Relaxed structures from a DFT study of one Rh atom on free-standing pristine monolayer 1H-MoS2, at 4% biaxial tension

They can include metastable forms and reference structures, such as a clean host or a free molecule. Learned potentials proposed many of the starting structures, and made any amorphous part.

A slab (Mo27RhS54, net moment 3 μB), relaxed in r2SCAN+rVV10:
82
Lattice="14.8468 8.5718 0 -14.8468 8.5718 0 0 0 17" pbc="T T F"
S -1.646 0.957 6.435
S -3.299 3.815 6.407
S 0.006 3.826 6.398
S 3.3 3.811 6.399
S 6.593 3.805 6.399
S -8.253 6.661 6.4
S -4.952 6.667 6.398
S -1.649 6.673 6.398
S 1.652 6.677 6.396
S 4.947 6.669 6.398
S 8.242 6.663 6.407
S -13.19 9.524 6.408
S -9.901 9.52 6.401
S -6.606 9.517 6.396
S -3.301 9.523 6.4
S 0.001 9.529 6.401
S 3.301 9.53 6.401
S 6.602 9.526 6.407
S 9.902 9.521 6.421
S -4.961 12.368 6.399
S -1.646 12.375 6.411
S 1.644 12.388 6.41
S 4.944 12.384 6.406
S 8.248 12.377 6.406
S -3.303 15.232 6.436
S 3.291 15.239 6.41
S -0.025 15.252 6.459
Mo -3.302 1.927 7.944
Mo 0.031 1.931 7.917
Mo 3.305 1.909 7.923
Mo -4.951 4.769 7.921
Mo -1.647 4.774 7.92
Mo 1.653 4.776 7.915
Mo 4.946 4.763 7.916
Mo -13.185 7.63 7.941
Mo -9.897 7.616 7.922
Mo -6.603 7.616 7.916
Mo -3.302 7.62 7.916
Mo 0.002 7.624 7.916
Mo 3.299 7.624 7.916
Mo 6.591 7.617 7.921
Mo 9.876 7.608 7.943
Mo 13.172 7.632 7.944
Mo -8.252 10.471 7.917
Mo -4.959 10.466 7.916
Mo -1.651 10.469 7.925
Mo 1.652 10.477 7.923
Mo 4.949 10.478 7.922
Mo 8.249 10.475 7.93
Mo -6.608 13.325 7.921
Mo -3.309 13.294 7.919
Mo -0.004 13.318 7.942
Mo 3.297 13.335 7.93
Mo 6.597 13.333 7.922
S 1.661 0.968 9.447
S -6.599 3.813 9.441
S -3.301 3.838 9.444
S 0.01 3.834 9.438
S 3.301 3.817 9.435
S 6.59 3.803 9.436
S -8.248 6.665 9.439
S -4.952 6.672 9.436
S -1.649 6.676 9.435
S 1.652 6.676 9.435
S 4.942 6.666 9.436
S 8.222 6.653 9.445
S -9.895 9.523 9.438
S -6.606 9.517 9.436
S -3.306 9.518 9.437
S 0.002 9.521 9.439
S 3.301 9.524 9.439
S 6.595 9.522 9.442
S 9.898 9.523 9.448
S -4.966 12.36 9.44
S -1.659 12.364 9.449
S 4.95 12.38 9.442
S -1.624 1.017 9.474
S -11.535 6.667 9.45
S 1.655 12.37 9.451
S -3.348 15.183 9.479
S 0.079 15.195 9.559
Rh 13.189 7.623 10.604

A slab (Mo27RhS54, net moment 3 μB), relaxed in r2SCAN+rVV10:
82
Lattice="14.8468 8.5718 0 -14.8468 8.5718 0 0 0 17" pbc="T T F"
S -6.61 3.815 6.58
S -3.306 3.822 6.592
S 0 3.785 6.632
S 3.298 3.824 6.581
S 6.606 3.814 6.566
S -8.262 6.67 6.59
S -4.957 6.669 6.57
S -1.651 6.654 6.579
S 1.648 6.659 6.575
S 4.953 6.674 6.562
S 8.258 6.673 6.579
S 11.569 6.678 6.632
S -9.887 9.512 6.587
S -6.595 9.523 6.566
S -3.304 9.516 6.562
S 0 9.515 6.566
S 3.302 9.521 6.566
S 6.592 9.529 6.57
S 9.883 9.522 6.592
S -4.943 12.387 6.576
S -1.664 12.374 6.581
S 1.665 12.377 6.587
S 4.939 12.391 6.59
S -1.638 0.945 6.706
S -11.574 6.682 6.662
S -13.214 9.51 6.7
S 0.003 15.259 6.7
Mo -3.358 1.938 8.12
Mo 3.346 1.936 8.101
Mo -8.252 4.764 8.105
Mo -4.962 4.777 8.098
Mo -1.656 4.774 8.122
Mo 1.653 4.778 8.116
Mo 4.961 4.778 8.085
Mo 8.249 4.762 8.09
Mo -9.883 7.622 8.133
Mo -6.599 7.623 8.093
Mo -3.305 7.619 8.087
Mo 0 7.618 8.09
Mo 3.302 7.619 8.085
Mo 6.596 7.623 8.087
Mo 9.884 7.618 8.122
Mo -8.233 10.481 8.089
Mo -4.948 10.474 8.085
Mo -1.658 10.457 8.085
Mo 1.653 10.46 8.089
Mo 4.945 10.474 8.093
Mo 8.228 10.479 8.098
Mo -3.312 13.322 8.116
Mo -0.004 13.276 8.101
Mo 3.304 13.319 8.133
Mo 0.011 1.949 8.222
Mo -13.188 7.613 8.242
Mo -1.683 16.158 8.222
S -6.607 3.814 9.618
S -3.331 3.848 9.63
S 3.336 3.847 9.617
S 6.605 3.817 9.605
S -8.229 6.665 9.629
S -4.953 6.679 9.612
S -1.655 6.687 9.617
S 1.654 6.686 9.616
S 4.953 6.675 9.605
S 8.228 6.661 9.617
S -9.852 9.546 9.626
S -6.589 9.528 9.607
S -3.305 9.516 9.605
S -0.003 9.514 9.605
S 3.3 9.513 9.607
S 6.585 9.521 9.612
S 9.848 9.531 9.63
S -1.665 12.329 9.617
S 1.653 12.33 9.626
S -4.964 12.367 9.617
S 4.96 12.365 9.629
S -1.774 1.025 9.706
S 0 3.872 9.676
S -11.505 6.642 9.679
S 11.493 6.635 9.676
S 1.826 1.077 9.771
S -0.02 15.021 9.772
Rh 0.022 17.129 10.438

A slab (Mo27RhS54, net moment 1 μB), relaxed in r2SCAN+rVV10:
82
Lattice="14.8468 8.5718 0 -14.8468 8.5718 0 0 0 17" pbc="T T F"
S -1.627 0.942 6.642
S -3.307 3.776 6.576
S -4.958 6.648 6.557
S 1.649 6.617 6.643
S 8.256 6.649 6.565
S -8.259 6.651 6.568
S -1.645 6.655 6.577
S 4.949 6.657 6.583
S -9.926 9.517 6.623
S -6.611 9.506 6.567
S -3.303 9.506 6.555
S 0.002 9.491 6.576
S 3.297 9.489 6.577
S 6.601 9.505 6.56
S 9.907 9.504 6.575
S 1.648 12.348 6.566
S -8.234 12.352 6.576
S -4.943 12.36 6.557
S -1.652 12.353 6.56
S 4.95 12.351 6.558
S 8.242 12.359 6.555
S -3.291 15.223 6.577
S -0.012 15.208 6.583
S 3.311 15.205 6.576
S 0.025 3.771 6.693
S 3.284 3.78 6.689
S -13.199 9.516 6.689
Mo -4.967 4.743 8.078
Mo -1.695 4.764 8.096
Mo 5.005 4.763 8.099
Mo -9.892 7.585 8.109
Mo -6.602 7.597 8.081
Mo -3.312 7.608 8.079
Mo -0.009 7.611 8.116
Mo 3.306 7.609 8.122
Mo 6.609 7.61 8.086
Mo 9.898 7.597 8.09
Mo -8.236 10.452 8.109
Mo -4.949 10.456 8.077
Mo -1.655 10.453 8.081
Mo 1.649 10.452 8.09
Mo 4.952 10.453 8.082
Mo 8.246 10.457 8.081
Mo 11.53 10.452 8.116
Mo -6.58 13.313 8.083
Mo -3.298 13.307 8.082
Mo -0.007 13.294 8.086
Mo 3.306 13.292 8.083
Mo 6.596 13.309 8.077
Mo 1.656 16.107 8.1
Mo -1.658 16.155 8.121
Mo -0.023 1.871 8.225
Mo 1.647 4.762 8.226
Mo -11.519 10.437 8.209
S -3.348 3.804 9.614
S -8.236 6.632 9.607
S -4.959 6.649 9.596
S 8.255 6.646 9.604
S -1.69 6.676 9.615
S 4.984 6.675 9.62
S -6.583 9.495 9.607
S -3.308 9.507 9.597
S -0.008 9.52 9.615
S 3.305 9.522 9.616
S 6.604 9.511 9.602
S 9.877 9.498 9.615
S -1.656 12.348 9.602
S -8.199 12.367 9.615
S -4.94 12.355 9.6
S 1.651 12.35 9.604
S 4.956 12.351 9.6
S 8.238 12.362 9.597
S -3.315 15.199 9.615
S -0.01 15.168 9.62
S 3.316 15.168 9.615
S 3.445 3.882 9.725
S 1.647 6.701 9.668
S -13.208 9.327 9.723
S -9.854 9.475 9.665
S 13.146 9.473 9.668
S -0.188 3.894 9.775
Rh 1.64 2.839 10.445

A slab (Mo27RhS54, net moment 3 μB), relaxed in r2SCAN+rVV10:
82
Lattice="14.8468 8.5718 0 -14.8468 8.5718 0 0 0 17" pbc="T T F"
S 11.364 6.562 6.725
S -6.597 3.807 6.84
S 4.933 6.639 6.841
S 8.193 6.649 6.831
S -4.954 6.692 6.826
S -1.651 6.69 6.846
S -6.632 9.525 6.841
S -3.308 9.537 6.834
S -0.001 9.528 6.84
S 3.318 9.508 6.827
S 6.604 9.511 6.834
S -4.993 12.344 6.831
S 4.967 12.37 6.846
S -3.3 3.841 6.886
S -0.002 3.832 6.931
S 3.273 3.773 6.908
S 6.562 3.789 6.855
S -11.529 6.655 6.932
S -8.246 6.665 6.852
S 1.649 6.671 6.852
S -9.944 9.521 6.908
S 9.909 9.551 6.878
S -1.622 12.378 6.878
S 1.677 12.366 6.887
S -1.665 1.023 7.031
S 0.054 15.19 7.031
S 1.585 0.915 7.097
Mo 13.012 7.513 8.241
Mo 9.835 7.598 8.346
Mo -3.351 13.291 8.346
Mo 8.215 4.744 8.356
Mo -8.231 4.75 8.363
Mo -4.97 4.808 8.358
Mo -1.654 4.836 8.405
Mo 1.654 4.809 8.41
Mo 4.936 4.756 8.387
Mo -9.855 7.601 8.41
Mo -6.596 7.627 8.357
Mo -3.308 7.644 8.353
Mo -0.002 7.641 8.363
Mo 3.307 7.619 8.357
Mo 6.574 7.606 8.355
Mo 1.678 10.436 8.359
Mo -8.261 10.469 8.387
Mo -4.974 10.463 8.355
Mo -1.659 10.471 8.366
Mo 4.965 10.458 8.353
Mo 8.238 10.472 8.365
Mo 3.361 13.294 8.406
Mo 3.296 1.903 8.473
Mo -3.351 1.996 8.466
Mo 0.053 13.244 8.466
Mo -0.026 2.089 8.611
Mo 1.796 16.077 8.611
S 11.456 6.615 9.825
S -6.597 3.81 9.88
S 3.308 3.844 9.94
S 6.59 3.806 9.897
S -3.364 3.947 9.915
S -8.194 6.648 9.895
S -4.956 6.702 9.876
S -1.664 6.739 9.896
S 1.659 6.725 9.895
S 4.941 6.668 9.887
S 8.205 6.65 9.872
Rh 14.245 8.224 9.92
S -9.865 9.515 9.94
S -6.603 9.518 9.887
S -3.317 9.53 9.877
S 0.001 9.527 9.88
S 3.326 9.501 9.876
S 6.594 9.508 9.877
S 9.851 9.511 9.899
S -1.686 12.348 9.899
S 1.736 12.257 9.916
S 5.004 12.334 9.896
S -4.986 12.354 9.873
S 0.02 4.027 9.997
S -11.349 6.578 9.997
S 1.69 0.976 10.07
S -1.747 1.565 10.274
S 0.482 14.848 10.275

A slab (Mo27RhS54, net moment 3 μB), relaxed in r2SCAN+rVV10:
82
Lattice="14.8468 8.5718 0 -14.8468 8.5718 0 0 0 17" pbc="T T F"
S -3.247 3.976 6.919
S 7.942 6.497 6.906
S 11.177 6.55 6.946
S -11.316 6.583 6.943
S -1.584 1.108 6.967
S 3.277 3.809 6.978
S 0.048 3.914 6.96
S -8.135 6.604 6.97
S 4.844 6.641 6.972
S -4.899 6.693 6.977
S 1.632 6.725 6.971
S -1.616 6.75 6.974
S 10.009 9.411 7.041
S -13.098 9.533 7.003
S -9.866 9.463 6.979
S -6.599 9.478 6.974
S 3.323 9.533 6.978
S 6.626 9.49 6.984
S -3.282 9.564 6.983
S 0.009 9.595 6.983
S -8.352 12.283 6.97
S -5.063 12.303 6.98
S 5.049 12.33 6.975
S 8.327 12.322 6.984
S 1.748 12.37 6.981
S -1.645 12.475 7.01
S 0.322 15.202 6.986
Mo 0.093 2.071 8.499
Mo -3.232 2.217 8.499
Mo -8.152 4.709 8.5
Mo 4.889 4.732 8.5
Mo -4.893 4.795 8.499
Mo 1.655 4.829 8.499
Mo -1.607 4.86 8.499
Mo 9.446 7.333 8.5
Mo -12.857 7.533 8.499
Mo -9.761 7.546 8.499
Mo -6.546 7.595 8.5
Mo 3.261 7.637 8.5
Mo 6.471 7.561 8.5
Mo -3.264 7.665 8.5
Mo 0.012 7.691 8.5
Mo 11.79 8.242 8.5
Mo -8.261 10.407 8.5
Mo -4.982 10.435 8.5
Mo 4.996 10.447 8.5
Mo 8.292 10.42 8.5
Mo -11.495 10.473 8.499
Mo -1.643 10.541 8.5
Mo 1.694 10.493 8.5
Mo -6.764 13.229 8.5
Mo -3.455 13.269 8.501
Mo 0.132 13.331 8.5
Mo 3.437 13.292 8.5
Rh -0.665 16.593 8.5
S -1.584 1.108 10.031
S 3.277 3.809 10.02
S 0.048 3.914 10.038
S -8.136 6.604 10.029
S 4.843 6.641 10.027
S -4.899 6.693 10.022
S -1.616 6.75 10.025
S 1.632 6.725 10.028
S 10.01 9.412 9.958
S -13.098 9.533 9.995
S -9.866 9.463 10.02
S -6.6 9.478 10.026
S 3.323 9.533 10.022
S 6.626 9.49 10.016
S -3.282 9.563 10.017
S 0.009 9.594 10.018
S -8.353 12.283 10.029
S -5.063 12.303 10.021
S 5.049 12.33 10.025
S 8.327 12.322 10.015
S 1.748 12.37 10.019
S -1.645 12.475 9.991
S 0.322 15.203 10.014
S -3.247 3.975 10.079
S 7.942 6.497 10.094
S -11.316 6.584 10.056
S 11.177 6.551 10.054
